Relaxed structures from a DFT study of antisite disorder in HfSi (Pnma); long-range order parameter 0.75, where 1 is ordered and 0 random

They can include metastable forms, forms that only their symmetry keeps from distorting, and reference structures, such as a clean host or a free molecule. Many lattices were held, and may come from another functional. Learned potentials proposed many of the starting structures, and made any amorphous part.

A periodic cell (96 Hf and 96 Si atoms), relaxed in PBEsol with the lattice free:
192
Lattice="-13.5374 -0.0035 0.01 -0.0043 -15.6717 0.1166 -0.0116 -0.1199 15.7291" pbc="T T T"
Si -10.567 -12.696 0.543
Hf -12.012 -6.663 0.499
Hf -12.442 -14.78 0.664
Hf -12.329 -2.942 0.683
Si -3.572 -12.912 0.823
Hf -5.634 -10.836 0.803
Si -10.283 -8.701 0.812
Hf -5.679 -2.949 0.761
Si -3.819 -1.059 0.777
Si -10.401 -0.975 0.757
Si -3.648 -8.803 0.897
Si -3.769 -4.853 0.873
Si -10.235 -4.733 0.886
Hf -5.635 -14.68 0.973
Hf -12.28 -10.339 1.143
Hf -5.612 -6.857 1.093
Si -8.594 -10.827 1.176
Hf -0.883 -12.353 1.835
Si -7.216 -4.788 1.949
Si -7.29 -0.987 1.914
Si -0.321 -1.029 1.855
Hf -2.328 -14.954 2.042
Hf -9.102 -14.595 2.028
Si -7.177 -12.725 2.044
Si -13.539 -7.949 2.048
Hf -8.902 -6.802 1.957
Si -7.153 -8.867 2.077
Hf -2.468 -6.765 2.123
Hf -0.224 -5.207 2.063
Hf -2.3 -2.917 2.096
Si -3.346 -10.923 2.209
Si -9.571 -2.775 2.301
Si -11.647 -12.941 2.625
Si -13.399 -14.652 3.311
Hf -1.388 -9.648 3.273
Si -13.316 -2.886 3.339
Hf -4.79 -1.012 3.303
Hf -11.435 -0.947 3.28
Si -6.629 -14.714 3.447
Hf -4.7 -12.862 3.404
Si -9.44 -10.777 3.363
Hf -4.77 -4.844 3.437
Si -6.613 -10.785 3.54
Hf -4.671 -8.842 3.497
Hf -11.336 -8.743 3.458
Hf -11.328 -4.763 3.487
Si -6.838 -2.94 3.455
Si -6.619 -6.867 3.616
Si -12.825 -11.125 3.698
Si -9.1 -6.045 4.509
Hf -8.097 -0.836 4.548
Si -3.206 -14.771 4.588
Si -10.087 -14.577 4.572
Hf -1.48 -4.512 4.586
Si -3.38 -2.801 4.596
Hf -1.312 -0.977 4.559
Hf -1.254 -12.86 4.741
Hf -7.962 -12.786 4.72
Si -3.212 -10.936 4.723
Hf -0.319 -7.219 4.65
Si -3.134 -6.716 4.69
Si -9.903 -2.81 4.655
Hf -8.109 -8.804 4.803
Hf -10.903 -12.17 5.218
Si -7.073 -4.976 5.156
Si -10.533 -9.652 5.943
Hf -12.378 -2.496 5.902
Hf -12.505 -14.809 5.97
Hf -5.66 -14.732 5.978
Si -3.769 -12.895 6.04
Hf -5.508 -10.852 6.031
Hf -11.082 -7.151 6.039
Hf -5.779 -2.83 6.031
Si -3.791 -0.951 6.034
Si -10.481 -0.747 5.95
Hf -13.176 -10.067 6.124
Hf -2.609 -8.847 6.13
Hf -5.43 -7.034 6.124
Si -3.89 -4.757 6.056
Si -10.554 -4.578 6.193
Hf -13.215 -5.048 6.69
Si -0.132 -12.731 7.113
Si -7.162 -0.817 7.09
Hf -9.05 -14.486 7.186
Si -6.97 -12.783 7.219
Si -6.916 -9 7.22
Hf -2.267 -2.901 7.201
Hf -9.059 -2.52 7.191
Si -0.462 -0.915 7.186
Hf -2.273 -14.679 7.278
Si -13.44 -7.704 7.339
Hf -2.303 -11.244 7.434
Hf -8.851 -10.991 7.396
Hf -2.249 -6.352 7.37
Si -9.155 -8.173 7.535
Hf -8.318 -5.5 7.467
Si -11.107 -3.566 8.365
Si -13.376 -3.002 8.501
Hf -4.773 -1.069 8.53
Si -13.422 -14.721 8.643
Hf -11.354 -12.818 8.601
Hf -4.472 -8.938 8.594
Hf -4.777 -5.047 8.614
Si -6.785 -3.202 8.569
Hf -11.462 -0.813 8.576
Si -6.621 -14.719 8.668
Hf -4.575 -12.879 8.654
Si -13.343 -10.925 8.723
Si -6.381 -10.91 8.691
Hf -11.413 -9.085 8.681
Si -6.518 -7.088 8.698
Hf -12.002 -5.94 8.925
Hf -1.116 -8.794 9.703
Si -3.276 -3.069 9.665
Si -9.62 -14.873 9.79
Si -3.067 -14.913 9.838
Si -9.717 -7.015 9.761
Si -9.465 -2.439 9.839
Hf -1.253 -12.883 9.885
Hf -7.943 -12.775 9.884
Si -9.895 -10.949 9.866
Si -3.063 -10.89 9.909
Hf -7.952 -9.09 9.898
Si -3.081 -6.91 9.863
Hf -1.243 -4.876 9.89
Si -7.447 -5.117 10.114
Si -7.361 -1.267 10.083
Si -1.167 -2.004 10.255
Si -12.392 -14.234 10.825
Hf -12.229 -3.21 11.039
Hf -5.646 -14.919 11.142
Hf -5.644 -3.146 11.105
Si -3.672 -1.232 11.123
Si -10.362 -12.914 11.202
Hf -5.531 -10.919 11.225
Hf -5.563 -7.026 11.186
Si -10.393 -5.141 11.214
Si -10.772 -0.843 11.229
Si -3.703 -12.941 11.281
Hf -12.373 -10.921 11.254
Si -10.386 -9.03 11.293
Si -3.591 -8.947 11.263
Si -3.618 -4.994 11.274
Hf -12.261 -7.115 11.354
Hf -8.963 -3.112 12.349
Si -0.284 -12.973 12.404
Si -7.001 -12.889 12.44
Hf -8.845 -7.028 12.412
Si -0.281 -5.036 12.379
Si -0.219 -1.319 12.363
Hf -2.306 -14.966 12.48
Hf -8.865 -14.886 12.493
Hf -8.954 -10.96 12.491
Hf -2.154 -10.979 12.488
Si -6.979 -9.016 12.464
Hf -2.234 -6.982 12.547
Si -6.958 -5.079 12.525
Si -6.977 -1.183 12.483
Si -0.263 -8.988 12.569
Si -2.321 -3.224 13.042
Hf -11.323 -13.323 13.604
Hf -4.446 -1.534 13.633
Si -13.25 -15.137 13.754
Hf -11.289 -8.721 13.836
Si -13.225 -6.852 13.843
Hf -11.253 -5.001 13.802
Hf -4.488 -4.773 13.782
Hf -11.297 -1.272 13.815
Hf -4.388 -12.612 13.903
Si -6.505 -10.968 13.896
Hf -4.376 -9.29 13.882
Si -13.246 -3.155 13.858
Si -6.553 -3.099 13.876
Hf -6.084 -14.834 13.971
Hf -6.093 -7.085 14.035
Hf -13.172 -11.109 14.277
Si -10.29 -10.964 14.813
Hf -1.341 -13.487 14.883
Si -3.432 -15.065 14.966
Si -9.833 -14.924 15.041
Si -9.666 -6.958 14.963
Si -3.361 -6.909 15.042
Hf -1.296 -4.987 15.038
Si -9.74 -3.096 15.013
Hf -1.287 -1.235 15.027
Hf -7.947 -1.109 15.04
Hf -8.059 -12.877 15.104
Hf -7.984 -9.073 15.124
Hf -7.888 -5.032 15.079
Hf -1.109 -8.454 15.305
Si -3.164 -3.094 15.3
Hf -2.436 -10.945 15.442

A periodic cell (96 Hf and 96 Si atoms), relaxed in PBEsol with the lattice free:
192
Lattice="-13.6858 -0.0189 -0.0224 -0.033 -11.5594 -10.5782 0.0012 -11.4929 10.5073" pbc="T T T"
Si -10.776 -12.491 -9.667
Hf -13.534 -12.497 -8.914
Si -7.212 -12.653 -8.691
Hf -1.955 -10.896 -8.647
Hf -8.897 -10.558 -8.632
Si -6.045 -10.576 -7.838
Hf -4.546 -12.761 -7.469
Si -13.502 -14.463 -7.277
Si -6.56 -14.466 -7.254
Hf -11.325 -8.63 -7.274
Si -13.226 -10.582 -7.185
Hf -11.443 -12.587 -7.036
Hf -6.068 -8.222 -6.71
Hf -3.666 -10.143 -6.573
Si -8.6 -8.828 -6.477
Hf -3.298 -7.144 -6.268
Hf -8.006 -16.351 -5.964
Hf -1.26 -16.376 -5.999
Si -3.064 -14.377 -6.039
Hf -1.177 -12.426 -5.965
Si -9.605 -10.995 -5.901
Si -9.862 -6.72 -5.942
Si -10.053 -14.496 -5.842
Hf -1.025 -8.855 -5.825
Si -8.029 -13.387 -5.67
Hf -6.844 -11.024 -5.43
Si -5.778 -17.396 -4.894
Si -13.211 -14.615 -4.859
Si -3.815 -12.206 -4.763
Hf -5.637 -14.334 -4.66
Hf -12.26 -7.079 -4.681
Si -3.618 -16.198 -4.581
Hf -12.341 -10.587 -4.63
Si -10.382 -8.856 -4.648
Hf -0.532 -4.934 -4.511
Si -10.685 -16.301 -4.337
Si -11.183 -12.985 -4.321
Hf -5.388 -6.535 -4.341
Hf -4.518 -9.414 -4.15
Hf -7.674 -4.605 -4.203
Si -7.098 -8.682 -3.733
Si -0.442 -16.467 -3.405
Hf -2.082 -14.245 -3.436
Hf -2.361 -18.251 -3.326
Hf -9.071 -18.211 -3.267
Si -7.164 -16.231 -3.305
Si -13.65 -12.606 -3.316
Si -7.165 -12.467 -3.297
Hf -1.966 -10.753 -3.344
Si -0.218 -8.76 -3.339
Hf -2.436 -7.125 -3.255
Hf -9.204 -6.9 -3.302
Hf -9.082 -14.393 -3.218
Hf -9.066 -10.585 -3.193
Si -13.585 -6.647 -2.374
Hf -5.931 -18.289 -2.288
Hf -12.273 -14.92 -2.319
Si -13.404 -3.074 -2.181
Si -12.07 -17.519 -2.05
Hf -4.559 -12.35 -2.106
Si -6.86 -6.488 -2.148
Hf -11.501 -20.14 -2.023
Hf -4.507 -15.898 -2.041
Si -6.469 -10.44 -1.998
Hf -11.411 -8.66 -2.004
Hf -11.543 -5.018 -1.964
Si -6.707 -3.103 -2.014
Hf -4.733 -20.759 -1.898
Si -6.534 -14.258 -1.885
Si -13.299 -10.561 -1.911
Hf -4.656 -4.893 -1.902
Hf -11.282 -12.241 -1.831
Hf -4.881 -8.315 -1.622
Si -0.506 -18.867 -1.296
Hf -8.049 -20.211 -0.947
Si -3.479 -18.228 -0.852
Si -2.944 -14.217 -0.873
Si -3.035 -10.46 -0.855
Hf -1.143 -16.224 -0.783
Si -9.891 -6.751 -0.796
Hf -1.189 -1.157 -0.813
Si -3.071 -22.276 -0.723
Si -9.979 -22.108 -0.748
Si -9.925 -18.16 -0.735
Hf -7.922 -16.3 -0.674
Si -9.969 -14.371 -0.709
Hf -0.98 -12.471 -0.703
Hf -8.016 -12.376 -0.692
Hf -7.97 -8.601 -0.72
Hf -1.101 -8.633 -0.694
Si -3.027 -6.695 -0.669
Hf -1.088 -4.896 -0.683
Si -3.093 -3.073 -0.726
Si -9.872 -10.419 -0.638
Hf -8.204 -1.209 -0.625
Hf -8.173 -4.797 -0.534
Si -10.182 -3.064 -0.365
Si -12.81 -7.066 -0.078
Si -1.45 -20.437 0.124
Hf -5.738 -22.653 0.208
Si -6.163 -6.533 0.204
Hf -12.506 -21.673 0.503
Si -3.509 -12.37 0.542
Hf -12.623 -3.053 0.54
Si -3.605 -16.095 0.573
Hf -5.523 -14.183 0.636
Hf -5.499 -10.562 0.613
Hf -5.653 -2.984 0.596
Si -3.582 -1.189 0.624
Si -10.406 -20.092 0.676
Hf -12.416 -18.155 0.679
Hf -12.398 -10.464 0.665
Si -3.615 -8.611 0.715
Si -10.598 -8.422 0.736
Hf -5.677 -17.849 0.759
Si -10.411 -16.297 0.796
Hf -12.351 -14.279 0.754
Si -10.463 -12.315 0.779
Si -3.763 -4.914 0.776
Hf -11.186 -5.377 0.989
Hf -4.037 -20.324 1.166
Si -6.79 -20.251 1.273
Hf -2.065 -18.057 1.567
Si -6.834 -8.479 1.742
Si -0.196 -16.169 1.777
Si -7.124 -12.382 1.806
Si -7.075 -15.948 1.93
Hf -2.084 -14.229 1.913
Si -0.148 -12.366 1.923
Hf -2.082 -10.492 1.947
Hf -8.968 -10.347 1.948
Si -0.184 -8.536 1.875
Si -0.182 -4.929 1.908
Hf -8.754 -18.369 1.986
Hf -9.096 -14.229 1.951
Hf -8.885 -6.758 2.001
Hf -2.167 -6.713 1.999
Si -7.007 -4.863 1.992
Hf -2.121 -2.995 1.95
Si -0.182 -20.018 2.119
Hf -9.116 -3.01 2.122
Si -4.002 -11.994 2.963
Hf -4.491 -8.612 3.148
Hf -4.514 -16.022 3.164
Si -6.397 -10.489 3.172
Hf -11.465 -16.274 3.31
Hf -11.407 -12.422 3.335
Si -13.301 -10.456 3.339
Hf -11.446 -8.438 3.26
Hf -4.551 -4.724 3.349
Si -13.389 -6.701 3.391
Si -13.503 -18.124 3.503
Si -13.424 -14.395 3.474
Si -5.711 -13.533 3.475
Si -1.841 -16.411 3.651
Si -8.766 -16.205 3.717
Hf -11.564 -4.755 3.685
Si -6.733 -17.241 3.989
Si -6.946 -7.373 4.001
Hf -8.169 -12.107 4.24
Si -2.894 -14.315 4.528
Si -10.108 -10.35 4.462
Si -3.103 -6.703 4.508
Hf -1.124 -12.315 4.589
Hf -1.198 -8.594 4.606
Si -9.862 -6.671 4.611
Si -9.715 -14.285 4.738
Si -3.159 -10.379 4.657
Si -7.89 -9.376 4.901
Hf -5.731 -10.954 5.792
Hf -12.286 -14.154 5.871
Hf -12.447 -10.445 5.928
Hf -12.521 -6.744 5.942
Si -10.709 -16.375 6.019
Si -3.301 -16.424 5.974
Hf -5.235 -14.565 5.971
Si -3.598 -12.475 5.971
Si -10.443 -12.333 6.045
Si -10.55 -8.502 5.996
Hf -4.544 -8.293 5.987
Hf -7.638 -12.97 6.73
Si -0.218 -12.38 7.139
Si -6.976 -8.775 7.128
Hf -2.197 -14.296 7.244
Hf -2.245 -10.576 7.227
Hf -9.141 -10.396 7.198
Si -0.38 -8.593 7.173
Hf -9.641 -14.51 7.597
Si -6.777 -10.954 8.363
Hf -4.651 -12.713 8.469
Si -13.516 -10.477 8.599
Hf -11.557 -12.407 8.656

A periodic cell (96 Hf and 96 Si atoms), relaxed in PBEsol with the lattice free:
192
Lattice="6.7024 -11.4887 -0.2035 13.6325 7.7976 -0.0324 -0.1427 0.1948 15.9367" pbc="T T T"
Si 9.668 -0.882 -0.011
Hf 8.07 -6.72 0.442
Si 10.183 -4.874 0.415
Hf 8.099 -3.067 0.4
Hf 8.032 -10.467 0.535
Hf 14.859 -6.501 0.542
Hf 14.758 -2.609 0.47
Hf 14.715 1.222 0.536
Si 9.981 -8.687 0.57
Si 16.652 -4.467 0.628
Si 16.615 -0.72 0.629
Hf 14.851 5.043 0.641
Si 3.066 -4.735 0.719
Si 3.242 -0.975 0.823
Si 10.173 3.166 0.834
Si 7.362 0.77 0.912
Hf 12.976 -4.591 1.594
Hf 11.244 -2.542 1.65
Si 6.577 -8.558 1.845
Hf 11.421 -6.921 1.824
Si 6.633 -4.78 1.822
Hf 18.194 -2.594 1.808
Si 13.172 -0.662 1.757
Si 13.226 3.139 1.825
Hf 4.575 -6.658 1.909
Si 6.625 -1.23 1.93
Si 13.441 6.983 1.94
Hf 4.613 -2.99 1.982
Si 6.823 2.882 2.045
Hf 11.484 5.199 2.03
Hf 4.704 0.92 2.185
Hf 9.489 -0.587 2.555
Si 11.189 1.504 2.631
Hf 9.343 -4.974 2.85
Si 13.768 -2.599 3.13
Hf 9.11 -8.578 3.218
Si 7.16 -6.652 3.224
Si 13.887 -6.436 3.169
Hf 15.741 -4.507 3.17
Hf 15.709 -0.716 3.16
Si 13.79 1.184 3.248
Hf 15.734 2.989 3.224
Si 7.15 -10.437 3.271
Hf 2.274 -0.897 3.338
Hf 9.164 3.242 3.371
Si 13.921 5.025 3.355
Hf 7.745 -2.93 3.621
Hf 7.364 0.757 3.669
Si 10.466 -2.654 4.148
Si 17.216 -2.604 4.289
Si 10.535 -6.546 4.442
Hf 12.383 -4.548 4.436
Hf 12.255 -0.663 4.428
Si 17.235 1.073 4.426
Hf 5.591 -8.549 4.475
Hf 5.469 -4.825 4.463
Si 3.532 -2.968 4.472
Hf 12.351 3.088 4.549
Hf 5.614 -1.438 4.598
Hf 5.804 3.212 4.591
Si 10.567 5.139 4.622
Si 10.09 1.026 4.731
Hf 12.479 7.035 4.663
Hf 4.468 0.95 5.519
Si 9.652 -4.315 5.616
Hf 14.719 -2.563 5.729
Hf 8.938 -1.238 5.75
Hf 7.958 -10.347 5.838
Hf 7.945 -6.403 5.765
Hf 14.749 -6.399 5.777
Hf 14.728 1.178 5.821
Si 9.893 -8.339 5.873
Si 16.723 -4.413 5.917
Si 2.976 -1.052 5.902
Si 16.765 -0.821 5.927
Hf 14.737 4.884 5.901
Si 3.085 -4.815 5.973
Si 9.973 3.215 6.017
Si 7.091 -3.405 6.159
Hf 7.93 1.511 6.272
Si 18.738 -2.499 6.57
Hf 11.258 -6.23 7.043
Si 13.271 -4.467 6.961
Hf 11.354 -2.614 6.989
Si 13.217 -0.693 6.963
Si 6.449 -8.297 7.093
Si 5.487 -5.409 7.063
Si 6.445 -0.712 7.11
Si 13.206 3.062 7.134
Hf 4.514 -2.841 7.167
Hf 11.244 1.135 7.192
Si 6.122 3.13 7.217
Si 13.367 6.929 7.231
Hf 11.434 5.079 7.302
Si 17.335 0.971 7.475
Hf 8.977 -4.389 8.247
Si 4.37 1.089 8.165
Si 13.74 -6.42 8.325
Hf 8.982 -8.476 8.439
Si 7.245 -6.31 8.391
Hf 15.759 -4.419 8.423
Si 13.818 -2.627 8.43
Hf 2.241 -0.749 8.417
Si 6.943 -10.315 8.507
Si 6.91 -2.688 8.549
Hf 15.657 -0.72 8.516
Hf 15.752 3.031 8.513
Hf 8.908 3.129 8.462
Hf 8.888 -0.708 8.584
Si 13.769 1.224 8.571
Si 13.952 4.995 8.616
Si 6.904 1.127 8.718
Si 17.455 -2.443 9.494
Hf 12.301 -0.755 9.52
Si 6.023 -8.001 9.608
Si 10.377 -6.455 9.571
Hf 12.334 -4.531 9.644
Si 10.415 -2.679 9.601
Si 3.602 -2.742 9.681
Hf 5.479 -4.693 9.788
Si 10.354 1.239 9.823
Hf 5.471 3.003 9.836
Hf 5.428 -0.85 9.929
Si 17.215 1.186 9.91
Hf 12.255 3.161 9.854
Si 10.419 5.158 9.874
Hf 12.512 6.96 9.948
Si 3.285 0.941 10.251
Si 13.682 -6.586 10.726
Hf 7.997 -6.445 10.925
Si 9.823 -4.613 11.013
Si 16.806 -4.125 11.137
Hf 7.877 -2.763 11.085
Hf 14.623 -2.456 11.052
Si 10.106 -0.87 11.119
Hf 7.952 0.655 11.114
Hf 7.513 -9.82 11.162
Si 9.865 -8.404 11.178
Hf 14.678 1.277 11.166
Hf 9.232 3.214 11.239
Si 13.784 4.94 11.171
Si 2.505 -4.123 11.269
Si 16.605 -0.693 11.273
Hf 2.162 -1.25 11.389
Si 15.462 -6.089 12.117
Si 13.429 -4.568 12.223
Hf 11.362 -6.416 12.341
Hf 12.68 -0.563 12.271
Si 6.373 -4.737 12.369
Hf 11.3 -2.987 12.369
Hf 4.501 -2.739 12.51
Si 13.072 3.056 12.476
Hf 3.99 -6.061 12.613
Si 6.422 -0.855 12.579
Hf 10.911 1.503 12.639
Hf 6.536 2.803 12.597
Hf 11.396 5.244 12.609
Si 13.264 7.327 12.591
Si 18.475 -0.945 12.671
Hf 4.361 0.829 12.695
Hf 6.789 -7.134 13.411
Hf 9.044 -1.284 13.423
Hf 8.902 -4.764 13.666
Si 13.709 -2.492 13.719
Si 15.307 2.694 13.748
Hf 9.189 -8.565 13.753
Si 6.95 -2.867 13.815
Hf 15.608 -0.559 13.839
Si 14.032 5.188 13.809
Si 6.858 -9.972 13.894
Si 13.734 -6.496 13.906
Hf 15.682 -4.276 13.859
Si 13.486 1.186 14.005
Hf 2.079 -0.544 14.19
Hf 7.861 0.948 14.24
Hf 9.169 3.497 14.198
Hf 12.336 -4.566 14.806
Si 10.4 -2.801 14.939
Si 10.489 -6.616 14.984
Si 17.194 -2.454 15.003
Hf 5.528 -4.71 15.133
Si 3.517 -2.727 15.142
Hf 12.187 -0.75 15.139
Si 17.042 1.393 15.153
Hf 12.378 3.42 15.183
Hf 5.541 -0.948 15.267
Si 10.424 1.426 15.281
Si 10.545 5.385 15.312
Hf 12.468 7.175 15.28
Hf 5.305 -8.321 15.387
Si 3.81 1.089 15.363
Hf 5.741 2.947 15.423
